Relaxed structures from a DFT study of these cases:
- bulk polar (Pca21) Hf0.5Zr0.5O2; ordered alloy, stress-free
- bulk hcp Ru; stress-free
- a shorted capacitor of polar (Pca21) Hf0.5Zr0.5O2 (111) between Ru(0001) electrodes; 6 cation planes thick, ordered alloy, hcp Ru strained to fit the film, abrupt single-domain model

They can include metastable forms, forms that only their symmetry keeps from distorting, and reference structures, such as a clean host or a free molecule. Many lattices were held, and may come from another functional. Learned potentials proposed many of the starting structures, and made any amorphous part.

A periodic stack of film and electrode (12 Hf, 50 O, 42 Ru and 12 Zr atoms), relaxed in r2SCAN+rVV10 with its third lattice vector free:
116
Lattice="-3.4862 6.227 0 -7.2698 0 0 -2.0004 2.455 31.0966" pbc="T T T"
Hf -8.949 3.226 0.156
O -3.51 1.998 0.472
O -6.937 2.947 0.95
O -9.038 5.381 0.915
O -0.65 0.404 1.695
O -4.583 3.774 1.902
O -6.809 6.225 2.056
O -1.859 3.202 2.253
O -5.473 1.176 2.743
Hf -3.555 2.045 2.748
Zr -7.286 2.096 2.892
Zr -8.672 5.28 2.994
Hf -5.168 5.349 3.082
O -6.932 4.112 3.488
O -1.766 1.207 3.798
O -3.224 5.116 3.864
O -4.112 2.547 4.616
O -8.06 5.862 4.933
O -6.828 2.116 5.05
O -5.347 5.328 5.209
O -8.963 3.306 5.644
Hf -7.015 4.146 5.728
Zr -3.508 4.216 5.837
Zr -1.404 1.172 5.924
Hf -5.163 1.253 6.027
O -10.416 6.228 6.432
O -3.217 1.037 6.819
O -5.234 3.328 6.752
O -7.601 4.665 7.58
O -8.054 1.762 7.868
O -3.042 4.23 7.992
O -5.344 1.223 8.152
O -5.176 5.425 8.579
Hf -10.503 6.264 8.667
Zr -6.994 6.334 8.787
Zr -4.875 3.289 8.878
Hf -8.649 3.377 8.976
O -3.132 2.12 9.387
O -8.727 5.443 9.703
O -6.698 3.188 9.76
O -11.098 6.776 10.522
O -4.267 3.893 10.82
O -6.516 6.322 10.934
O -8.826 3.348 11.106
O -5.148 1.32 11.401
Hf -3.235 2.15 11.608
Zr -6.975 2.214 11.68
Zr -8.354 5.421 11.834
Hf -4.881 5.482 11.943
O -6.624 4.251 12.402
O -1.464 1.33 12.651
O -10.196 5.35 12.73
O -3.855 2.724 13.441
O -6.405 2.08 13.68
O -7.736 6.145 13.73
O -5.048 5.459 14.092
O -8.61 3.543 14.241
Hf -6.723 4.278 14.596
Zr -3.143 4.373 14.607
Zr -8.254 1.343 14.704
Hf -4.843 1.46 14.912
O -10.214 6.272 15.521
O -2.754 1.553 15.647
O -4.684 3.489 15.675
O -6.936 2.559 15.878
O -7.624 5.338 16.225
Ru -2.281 1.586 17.695
Ru -4.315 3.377 17.713
Ru -10.861 6.044 17.669
Ru -6.884 2.469 17.819
Ru -8.826 4.287 17.78
Ru -6.326 5.142 17.83
Ru -8.308 6.859 17.803
Ru -3.187 4.528 19.734
Ru -5.184 6.327 19.746
Ru -3.766 1.87 19.754
Ru -8.441 2.744 19.776
Ru -5.779 3.633 19.796
Ru -9.874 7.182 19.785
Ru -7.827 5.407 19.864
Ru -6.876 2.449 21.892
Ru -4.23 3.346 21.876
Ru -8.923 4.225 21.89
Ru -6.249 5.131 21.889
Ru -10.942 6.014 21.884
Ru -8.314 6.928 21.892
Ru -5.695 7.795 21.881
Ru -8.426 2.726 24.025
Ru -5.783 3.624 24.011
Ru -3.196 4.517 24.032
Ru -7.835 5.405 24.01
Ru -5.208 6.305 24.038
Ru -9.874 7.172 24.03
Ru -7.236 8.08 24.045
Ru -6.845 2.455 26.103
Ru -8.902 4.234 26.102
Ru -6.281 5.12 26.098
Ru -8.292 6.886 26.127
Ru -4.252 3.327 26.16
Ru -10.953 5.991 26.159
Ru -5.699 7.789 26.191
Ru -8.313 2.83 28.147
Ru -5.79 3.605 28.128
Ru -7.801 5.403 28.1
Ru -9.843 7.153 28.106
Ru -3.174 4.452 28.171
Ru -5.262 6.287 28.217
Ru -7.321 8.041 28.255
O -9.819 6.908 30.067
O -3.07 4.078 30.209
O -7.641 3.514 30.259
O -5.286 6.64 30.316
O -7.463 7.795 30.604
Zr -7.193 5.635 31.002
Hf -5.533 8.641 30.954
Zr -9.345 8.655 31.039

A periodic stack of film and electrode (12 Hf, 50 O, 42 Ru and 12 Zr atoms), relaxed in r2SCAN+rVV10 with its third lattice vector free:
116
Lattice="-3.4862 6.227 0 -7.2698 0 0 2.2545 -1.8843 31.1868" pbc="T T T"
Hf -8.98 3.24 0.032
Zr -5.193 3.198 0.041
O -3.402 2.048 0.569
O -9.021 5.278 0.816
O -7.092 3.103 0.897
O -0.648 0.422 1.685
O -4.673 3.727 2.018
O -3.406 0.048 2.117
O -1.915 3.248 2.256
O -5.535 1.203 2.736
Hf -3.56 2.06 2.767
Zr -7.327 2.161 2.84
Zr -8.733 5.3 2.933
Hf -5.22 5.393 3.054
O -6.999 4.156 3.493
O -1.767 1.25 3.792
O -3.276 5.133 3.868
O -4.131 2.539 4.659
O -8.153 5.867 4.947
O -6.875 2.163 5.052
O -5.409 5.368 5.183
O -1.746 3.326 5.691
Hf -7.073 4.185 5.704
Zr -3.555 4.256 5.806
Zr -1.457 1.208 5.9
Hf -5.213 1.282 6.001
O -7.01 0.044 6.443
O -5.278 3.381 6.748
O -3.267 1.031 6.829
O -7.632 4.667 7.606
O -0.866 1.777 7.899
O -3.092 4.275 8.001
O -5.407 1.258 8.14
O -5.233 5.457 8.611
Hf 0.195 0.074 8.654
Zr -3.559 0.142 8.763
Zr -4.946 3.334 8.845
Hf -8.699 3.41 8.956
O -3.22 2.159 9.394
O -8.777 5.497 9.713
O -6.751 3.167 9.792
O -0.387 0.572 10.553
O -4.322 3.939 10.802
O -3.091 0.136 10.952
O -1.611 3.386 11.106
O -5.234 1.335 11.566
Hf -3.293 2.193 11.576
Zr -7.059 2.242 11.701
Zr -8.417 5.438 11.812
Hf -1.413 -0.713 11.937
O -6.654 4.263 12.384
O -1.552 1.39 12.669
O -2.953 5.368 12.769
O -3.967 2.838 13.361
O -4.231 -0.167 13.764
O -6.64 2.229 13.866
O -1.589 -0.684 14.137
O -8.675 3.565 14.446
Hf -6.771 4.302 14.54
Zr -3.286 4.314 14.689
Zr -1.116 1.34 14.755
Hf -4.934 1.41 14.772
O -6.576 0.173 15.354
O -3.017 1.705 15.453
O -5.095 3.428 15.499
Ru -5.997 0.429 17.421
Ru -3.2 1.394 17.473
Ru -0.662 2.333 17.536
Ru -5.32 3.236 17.522
Ru -7.374 4.942 17.511
Ru -1.249 -0.392 17.557
Ru -2.649 4.075 17.583
Ru -4.844 1.672 19.504
Ru -5.407 -0.98 19.572
Ru -2.807 -0.112 19.556
Ru -0.175 0.8 19.555
Ru -2.206 2.553 19.581
Ru -6.877 3.478 19.575
Ru -4.24 4.348 19.58
Ru -5.886 0.513 21.649
Ru -3.297 1.384 21.638
Ru -3.857 -1.276 21.68
Ru -1.252 -0.389 21.663
Ru -0.652 2.282 21.67
Ru -5.317 3.15 21.66
Ru -2.694 4.051 21.669
Ru -5.417 -1.004 23.79
Ru -2.816 -0.104 23.793
Ru -0.158 0.79 23.775
Ru -4.827 1.663 23.815
Ru -2.213 2.556 23.804
Ru -6.873 3.449 23.81
Ru -4.242 4.325 23.784
Ru -1.259 -0.397 25.842
Ru -3.891 -1.287 25.945
Ru -5.87 0.494 25.911
Ru -3.288 1.39 25.928
Ru -0.671 2.274 25.927
Ru -5.329 3.134 25.897
Ru -2.655 4.025 25.927
Ru -4.254 4.394 27.814
Ru -2.762 -0.199 27.949
Ru -0.166 0.725 27.874
Ru -6.848 3.42 27.949
Ru -5.48 -0.992 28.025
Ru -4.977 1.739 28.005
Ru -2.074 2.652 28.062
O -3.316 1.415 29.058
O -1.279 -0.654 29.348
O -5.829 2.675 29.741
O 1.269 -0.29 30.069
O -1.171 2.338 30.337
O -3.439 -0.667 30.793
O -3.338 3.443 30.999
Hf -1.32 4.329 31.006
Zr -1.637 -1.827 31.119
